Relaxed surfaces of Bi2WO6 (Aea2)

Miller indices refer to the conventional cell with roughly a = 5.5 Å, b = 16.6 Å, c = 5.5 Å. A slab's termination, or an adsorbate's site, needn't be the most stable one. Unless it was free, the lattice is the bulk crystal's, which may come from another functional.

A (131) slab (16 Bi, 48 O and 8 W atoms), relaxed in r2SCAN with the first 27 atoms held:
72
Lattice="7.7882 0 0 1.9227 10.1339 0 0 0 27.4206" pbc="T T F"
O 7.885 7.152 11.642
Bi 5.906 5.613 11.923
Bi 3.967 2.413 12.049
Bi 1.821 5.502 12.079
O 2.246 8.583 12.102
Bi 7.67 2.303 12.205
W 4.001 8.941 12.182
W 7.895 8.941 12.182
O 6.14 9.137 12.493
O 2.131 3.358 12.932
O 5.901 3.269 13.022
O 6.562 0.264 13.194
O 4.15 7.431 13.734
O 3.991 10.05 13.686
O 8.045 7.986 14.125
O 8.501 5.255 14.332
O 7.98 2.219 14.511
O 3.962 2.164 14.625
O 4.007 4.907 14.824
Bi 2.028 3.368 15.105
Bi 0.089 0.169 15.231
Bi 5.731 3.258 15.261
O 6.156 6.338 15.284
Bi 3.792 0.058 15.387
W 4.017 6.697 15.364
W 7.911 6.697 15.364
O 2.262 6.893 15.675
O 2.127 2.148 7.491
O 5.971 2.56 7.854
O 8.475 9.854 7.961
O 3.825 6.738 8.314
O 7.933 6.893 8.289
O 3.89 9.536 8.456
W 5.941 1.211 8.935
Bi 7.867 4.876 8.949
Bi 5.356 7.988 8.93
O 4.17 0.776 8.955
W 2.056 1.259 8.955
Bi 1.648 8.222 8.957
Bi 3.865 4.68 9.079
O 0.277 1.369 9.375
O 5.946 5.558 9.738
O 1.98 5.486 9.856
O 2.657 2.585 10.123
O 8.063 9.587 10.519
O 5.903 2.14 10.584
O 2.195 0.091 10.988
O 4.647 7.546 11.039
O 7.819 4.44 11.33
O 4.079 4.515 11.309
O 1.975 0.985 16.241
O 6.047 1.156 16.173
O 4.662 8.214 16.302
O 8.156 5.128 16.725
O 7.932 7.799 16.884
O 4.218 5.962 17.343
O 3.868 2.756 17.686
O 5.959 10.087 17.677
O 1.915 10.039 17.803
O 6.024 4.149 17.947
Bi 1.954 0.878 18.438
Bi 5.885 0.996 18.383
W 3.886 4.439 18.391
W 7.767 4.44 18.371
Bi 5.665 8.002 18.368
O 2.1 4.631 18.549
Bi 1.57 8.033 18.616
O 8.093 2.664 18.728
O 3.908 8.889 19.118
O 7.741 9.102 19.38
O 7.639 5.692 19.579
O 4.401 4.554 20.027

A (110) slab (20 Bi, 60 O and 10 W atoms), relaxed in r2SCAN:
90
Lattice="5.5186 0 0 0 17.4503 0 0 0 28.3241" pbc="T T F"
Bi 0.358 6.138 7.6
O 0.608 10.601 7.673
O 4.076 2.62 7.943
O 3.928 12.196 8.262
O 0.796 4.165 8.383
Bi 2.875 17.322 8.359
O 0.642 1.038 8.736
O 1.857 6.794 8.754
O 4.266 15.823 8.857
W 5.446 2.652 9.01
W 5.305 11.373 8.971
O 1.577 15.815 8.991
O 4.578 6.561 9.114
Bi 2.802 13.987 9.735
O 0.669 12.783 9.768
Bi 2.884 5.351 9.997
O 4.505 10.148 10.123
O 1.653 10.296 10.328
O 3.288 0.514 10.366
Bi 0.055 16.376 10.448
O 1.739 2.776 10.51
O 4.588 2.847 10.591
Bi 5.447 7.801 10.88
O 4.331 14.75 11.328
O 3.393 12.182 11.419
O 1.578 6.098 11.548
W 2.942 10.381 11.486
O 1.521 14.753 11.495
W 2.857 1.917 11.604
O 3.388 8.511 11.597
O 4.294 6.063 11.711
Bi 0.028 13.165 12.198
O 1.713 1.032 12.645
O 3.238 3.357 12.694
O 4.457 0.991 12.786
Bi 5.516 4.437 12.761
O 1.95 10.399 13.033
O 4.694 10.374 13.019
O 0.639 8.044 13.114
Bi 2.733 6.981 13.229
Bi 2.745 15.482 13.236
O 4.313 13.962 13.921
O 0.553 16.53 13.952
O 1.525 13.907 14.085
W 0.083 0.865 14.162
O 1.525 5.274 14.239
W 0.293 9.591 14.162
O 0.553 2.651 14.372
O 4.313 5.219 14.403
Bi 2.745 3.699 15.089
Bi 2.733 12.2 15.095
O 0.639 11.137 15.21
O 1.95 8.782 15.292
O 4.694 8.807 15.305
O 4.457 0.739 15.538
Bi 5.516 14.744 15.563
O 3.238 15.824 15.63
O 1.713 0.699 15.679
Bi 0.028 6.016 16.126
O 4.294 13.118 16.613
O 3.388 10.67 16.727
W 2.857 17.264 16.721
O 1.521 4.428 16.829
W 2.942 8.8 16.838
O 1.578 13.083 16.776
O 3.393 6.999 16.905
O 4.331 4.431 16.996
Bi 5.447 11.38 17.444
O 4.588 16.334 17.733
O 1.739 16.405 17.814
Bi 0.055 2.805 17.876
O 3.288 1.217 17.958
O 1.653 8.885 17.996
O 4.505 9.033 18.202
Bi 2.884 13.83 18.327
Bi 2.802 5.194 18.589
O 0.669 6.398 18.556
O 4.578 12.62 19.21
O 1.577 3.366 19.333
W 5.446 16.529 19.315
W 5.305 7.808 19.353
O 4.266 3.358 19.467
O 0.642 0.692 19.588
O 1.857 12.387 19.57
O 0.796 15.016 19.941
Bi 2.875 1.859 19.966
O 3.928 6.985 20.062
O 4.076 16.561 20.381
O 0.608 8.58 20.651
Bi 0.358 13.043 20.724

A (131) slab (16 Bi, 48 O and 8 W atoms), relaxed in r2SCAN with the first 29 atoms held:
72
Lattice="7.7882 0 0 1.9227 10.1339 0 0 0 27.0774" pbc="T T F"
O 3.974 9.397 11.251
Bi 1.995 7.857 11.532
O 4.201 0.693 11.711
Bi 7.845 4.658 11.657
Bi 5.699 7.747 11.688
W 2.062 1.052 11.791
W 5.956 1.052 11.791
Bi 3.76 4.547 11.814
O 0.307 1.248 12.102
O 6.009 5.603 12.541
O 1.991 5.514 12.63
O 2.652 2.508 12.803
O 5.946 2.161 13.295
O 8.028 9.676 13.343
O 2.212 0.096 13.734
O 4.59 7.499 13.941
O 4.07 4.463 14.12
O 7.84 4.409 14.234
O 7.885 7.152 14.433
Bi 5.906 5.613 14.714
Bi 3.967 2.413 14.84
Bi 1.821 5.502 14.87
O 2.246 8.583 14.893
Bi 7.67 2.303 14.996
W 4.001 8.941 14.973
W 7.895 8.941 14.973
O 6.14 9.137 15.284
O 2.131 3.358 15.723
O 5.901 3.269 15.813
O 5.841 2.146 7.367
O 2.316 1.964 7.483
O 2.014 4.83 7.509
O 7.88 8.999 7.754
O 3.853 9.206 7.952
O 5.992 5.019 8.378
Bi 3.417 0.452 8.475
Bi 7.73 6.995 8.546
W 1.924 3.467 8.576
Bi 4.008 7.068 8.576
Bi 9.463 10.008 8.589
O 7.901 3.202 8.739
W 5.828 3.26 8.701
O 4.015 3.335 8.934
O 5.874 7.841 9.301
O 2.047 7.905 9.303
O 2.194 1.597 10.019
O 2.021 4.33 10.212
O 6.025 2.372 10.416
O 8.532 9.789 10.633
O 3.93 6.692 10.801
O 7.928 6.688 10.757
O 6.581 0.406 15.789
O 4.162 7.335 16.29
O 4.028 10.006 16.474
O 8.134 8.144 16.728
O 8.542 5.308 16.751
O 7.833 2.337 17.249
O 3.957 2.156 17.299
O 6.131 6.381 17.731
Bi 1.73 3.74 17.967
W 3.987 6.828 18.045
Bi 7.651 0.252 18.114
Bi 5.73 3.162 18.056
W 7.855 6.776 18.197
O 2.234 7.122 18.205
Bi 3.488 0.232 18.285
O 3.886 5.007 18.291
O 5.974 1.218 18.931
O 1.745 1.088 19.007
O 8.245 5.309 19.221
O 4.572 8.032 19.179
O 7.678 8.036 19.373

A (111) slab (12 Bi, 36 O and 6 W atoms), relaxed in r2SCAN with the first 18 atoms held:
54
Lattice="7.7882 0 0 -1.9552 8.507 0 0 0 25.2986" pbc="T T F"
O 4.15 8.105 11.161
O 2.212 0.258 11.316
Bi 3.967 2.82 11.474
Bi -0.118 2.777 11.661
O 2.131 4.027 11.94
O 5.901 3.978 12.057
O 0.713 6.31 12.529
W 0.123 8.033 12.947
W 4.017 8.033 12.947
O -1.632 7.671 13.007
O 4.007 6.172 13.115
O 2.262 8.331 13.162
O 6.562 1.256 13.341
O 0.192 3.561 13.831
O 2.068 1.118 13.927
O 3.962 3.553 13.957
Bi 2.028 4.849 13.952
Bi 5.731 4.806 14.138
O 2.235 0.679 7.357
O 5.93 1.218 7.493
Bi 3.606 3.587 8.079
O 5.999 4.777 8.134
Bi -0.141 3.511 8.18
O 1.802 4.684 8.176
O 4.566 7.237 8.686
W 2.094 0.405 9.045
W 5.93 0.45 9.049
O 0.045 7.055 9.243
O 4.167 0.076 9.284
O 0.321 0.766 9.3
O 2.697 2.232 9.504
Bi 5.8 5.963 9.922
O 6.002 2.111 10.012
O 3.985 4.498 9.962
O 0.065 4.39 10.121
Bi 1.761 5.749 10.335
O 0.359 7.032 14.867
O 4.035 8.048 15.195
Bi 0.105 1.9 15.314
Bi 3.878 1.953 15.587
O 6.005 3.106 15.778
O 2.005 3.195 15.808
O 4.975 5.445 16.626
O 2.387 6.211 16.605
W 0.117 7.18 16.644
W 4.028 7.018 16.688
O -1.561 7.74 16.703
O 2.956 0.068 17.239
O 0.017 5.558 17.518
O 0.132 2.722 17.606
O 3.951 2.906 17.552
Bi 5.97 3.811 17.826
Bi 1.876 3.944 17.784
O 3.966 7.887 18.168

A (031) slab (12 Bi, 36 O and 6 W atoms), relaxed in r2SCAN with the first 22 atoms held:
54
Lattice="5.4956 0 0 0 11.709 0 0 0 27.0896" pbc="T T F"
O 1.41 3.455 11.273
O 3.173 5.567 11.358
O 4.086 2.975 11.753
O 0.425 1.108 11.914
Bi 2.883 7.859 12.1
W 2.748 4.024 12.322
O 1.286 9.885 12.314
O 4.034 9.87 12.328
Bi 2.613 11.608 12.254
O 1.338 5.406 13.225
O 5.071 7.518 13.309
O 4.158 4.926 13.704
O 2.323 3.059 13.865
Bi 5.361 9.81 14.051
Bi 0.135 1.849 14.205
O 1.462 0.127 14.265
O 4.209 0.112 14.28
W 0 5.975 14.273
O 1.41 7.357 15.176
O 3.173 9.469 15.261
O 4.086 6.877 15.656
O 0.425 5.01 15.817
O 1.69 10.512 7.346
O 3.251 1.167 7.518
Bi 2.773 3.247 8.127
O 4.718 6.304 8.21
O 4.239 10.074 8.218
W 2.907 11.251 8.31
Bi 2.952 7.368 8.424
O 1.944 5.45 8.753
O 1.353 2.007 9.256
O 4.507 3.403 9.322
O 4.462 0.711 9.82
Bi 0.196 5.844 9.98
O 2.167 10.997 9.989
O 1.304 7.838 10.24
O 4.013 7.977 10.298
Bi 0.086 9.673 10.323
W 5.419 2.061 10.401
Bi 2.868 11.691 15.973
O 1.245 2.041 16.252
O 3.996 1.98 16.271
Bi 2.707 3.779 16.3
W 2.726 7.856 16.295
O 5.041 11.292 17.199
O 1.532 9.238 17.312
O 2.244 6.681 17.604
O 4.159 8.582 17.756
Bi 0.183 5.605 17.907
Bi 5.432 2.188 17.957
O 4.244 3.972 17.963
W 5.465 9.773 18.049
O 1.394 3.9 18.162
O 0.16 10.102 19.725
